Relaxed structures from a DFT study of gaseous B(CH2Ph)Cl2; name: (benzyl)dichloroborane

They can include metastable forms and fragments. An ion may have rearranged or come apart. Learned potentials proposed many of the starting structures.

The neutral form of B(CH2Ph)Cl2 (1 B, 7 C, 2 Cl and 7 H atoms, singlet), relaxed in ωB97X-D3(BJ):
17
pbc="F F F"
B -0.947 1.235 -2.091
C 0.106 0.822 0.989
C -0.053 0.033 2.128
C 0.043 -1.357 2.038
C 0.299 -1.951 0.801
C 0.458 -1.16 -0.338
C 0.37 0.236 -0.256
C 0.501 1.095 -1.505
H 0.026 1.911 1.064
H -0.253 0.507 3.093
H -0.082 -1.976 2.93
H 0.377 -3.039 0.72
H 0.655 -1.631 -1.306
H 0.914 2.079 -1.244
H 1.169 0.607 -2.229
Cl -2.005 2.531 -1.574
Cl -1.58 0.058 -3.221

The cation of B(CH2Ph)Cl2 (1 B, 7 C, 2 Cl and 7 H atoms, charge +1, doublet), relaxed in ωB97X-D3(BJ):
17
pbc="F F F"
B -2.629 0.438 0.313
C 0.394 0.283 -1.25
C 1.469 -0.528 -1.5
C 2.112 -1.194 -0.417
C 1.66 -1.029 0.922
C 0.585 -0.219 1.176
C -0.079 0.468 0.098
C -1.262 1.293 0.361
H -0.118 0.802 -2.065
H 1.838 -0.673 -2.518
H 2.968 -1.845 -0.619
H 2.173 -1.551 1.734
H 0.216 -0.079 2.196
H -1.238 1.743 1.368
H -1.384 2.097 -0.383
Cl -2.591 -1.274 0.019
Cl -4.114 1.268 0.565

The anion of B(CH2Ph)Cl2 (1 B, 7 C, 2 Cl and 7 H atoms, charge -1, doublet), relaxed in ωB97X-D3(BJ):
17
pbc="F F F"
B -0.847 1.387 -2.292
C 0.119 0.835 0.967
C -0.07 0.045 2.102
C 0.009 -1.349 2.016
C 0.273 -1.936 0.775
C 0.461 -1.141 -0.357
C 0.393 0.261 -0.287
C 0.545 1.114 -1.519
H 0.04 1.923 1.04
H -0.286 0.522 3.065
H -0.141 -1.97 2.905
H 0.329 -3.027 0.687
H 0.65 -1.61 -1.328
H 0.984 2.086 -1.242
H 1.24 0.624 -2.222
Cl -2.073 2.385 -1.305
Cl -1.626 -0.148 -3.006

The neutral form of B(CH2Ph)Cl (1 B, 7 C, 1 Cl and 7 H atoms, doublet), relaxed in ωB97X-D3(BJ):
16
pbc="F F F"
B 2.013 1.227 -1.836
C -0.362 0.978 0.557
C -0.788 0.355 1.73
C -0.882 -1.037 1.792
C -0.547 -1.799 0.672
C -0.123 -1.172 -0.501
C -0.026 0.223 -0.574
C 0.483 0.894 -1.83
H -0.29 2.07 0.518
H -1.05 0.961 2.602
H -1.216 -1.527 2.711
H -0.618 -2.89 0.709
H 0.135 -1.776 -1.377
H -0.016 1.87 -1.984
H 0.238 0.304 -2.728
Cl 3.049 1.32 -0.461

The cation of B(CH2Ph)Cl (1 B, 7 C, 1 Cl and 7 H atoms, charge +1, singlet), relaxed in ωB97X-D3(BJ):
16
pbc="F F F"
B -1.336 0.765 -1.272
C -0.452 0.485 1.068
C -0.134 -0.676 1.763
C 0.697 -1.635 1.172
C 1.219 -1.445 -0.114
C 0.907 -0.29 -0.821
C 0.072 0.694 -0.234
C -0.41 1.906 -1.077
H -1.107 1.238 1.517
H -0.529 -0.836 2.769
H 0.94 -2.55 1.721
H 1.871 -2.2 -0.56
H 1.301 -0.135 -1.831
H -0.749 2.761 -0.48
H 0.265 2.18 -1.895
Cl -2.554 -0.263 -1.725

The anion of B(CH2Ph)Cl (1 B, 7 C, 1 Cl and 7 H atoms, charge -1, singlet), relaxed in ωB97X-D3(BJ):
16
pbc="F F F"
B 0.894 2.795 0.289
C 0.921 -0.488 0.793
C 0.194 -1.59 1.25
C -1.03 -1.921 0.664
C -1.518 -1.127 -0.379
C -0.789 -0.027 -0.832
C 0.453 0.311 -0.266
C 1.224 1.52 -0.704
H 1.875 -0.228 1.263
H 0.587 -2.193 2.076
H -1.602 -2.784 1.021
H -2.481 -1.365 -0.843
H -1.188 0.601 -1.633
H 2.304 1.309 -0.645
H 0.972 1.782 -1.747
Cl -0.816 3.405 -0.306
